Relaxed crystal structures

LiCeTl4 (P-3m1), relaxed in PBE:
{"group": "P-3m1", "cell": {"a": 5.103, "c": 7.356}, "sites": [["Li", "1a", 0, 0, 0], ["Ce", "1b", 0, 0, 0.5], ["Tl", "2d", "1/3", "2/3", 0.1685], ["Tl", "2d", "1/3", "2/3", 0.6984]]}

Li2CePb3 (P-3m1), relaxed in PBE:
{"group": "P-3m1", "cell": {"a": 5.093, "c": 6.859}, "sites": [["Pb", "1a", 0, 0, 0], ["Ce", "1b", 0, 0, 0.5], ["Li", "2d", "1/3", "2/3", 0.1904], ["Pb", "2d", "1/3", "2/3", 0.7093]]}
